Relaxed crystal structures

Nd3N2S (P-3m1), relaxed in r2SCAN:
{"group": "P-3m1", "cell": {"a": 3.735, "c": 9.533}, "sites": [["Nd", "1a", 0, 0, 0], ["Nd", "2d", "1/3", "2/3", 0.2967], ["N", "2d", "1/3", "2/3", 0.8391], ["S", "1b", 0, 0, 0.5]]}

KY2S3 (P-3m1), relaxed in r2SCAN:
{"group": "P-3m1", "cell": {"a": 3.977, "c": 10.55}, "sites": [["K", "1a", 0, 0, 0], ["Y", "2d", "1/3", "2/3", 0.3465], ["S", "2d", "1/3", "2/3", 0.7939], ["S", "1b", 0, 0, 0.5]]}

K3Ba2N (P-3m1), relaxed in r2SCAN:
{"group": "P-3m1", "cell": {"a": 4.184, "c": 19.875}, "sites": [["N", "1a", 0, 0, 0], ["Ba", "2d", "1/3", "2/3", 0.0729], ["K", "2d", "1/3", "2/3", 0.7078], ["K", "1b", 0, 0, 0.5]]}

CaNd2NS2 (P-3m1), relaxed in r2SCAN:
{"group": "P-3m1", "cell": {"a": 3.845, "c": 9.844}, "sites": [["Ca", "1a", 0, 0, 0], ["Nd", "2d", "1/3", "2/3", 0.3612], ["S", "2d", "1/3", "2/3", 0.8292], ["N", "1b", 0, 0, 0.5]]}

Ca2LuSe2S (P-3m1), relaxed in r2SCAN:
{"group": "P-3m1", "cell": {"a": 4.034, "c": 9.992}, "sites": [["Lu", "1a", 0, 0, 0], ["Ca", "2d", "1/3", "2/3", 0.3392], ["Se", "2d", "1/3", "2/3", 0.8394], ["S", "1b", 0, 0, 0.5]]}

Sr2LuS3 (P-3m1), relaxed in r2SCAN:
{"group": "P-3m1", "cell": {"a": 4.055, "c": 10.182}, "sites": [["Lu", "1a", 0, 0, 0], ["Sr", "2d", "1/3", "2/3", 0.3252], ["S", "2d", "1/3", "2/3", 0.8571], ["S", "1b", 0, 0, 0.5]]}
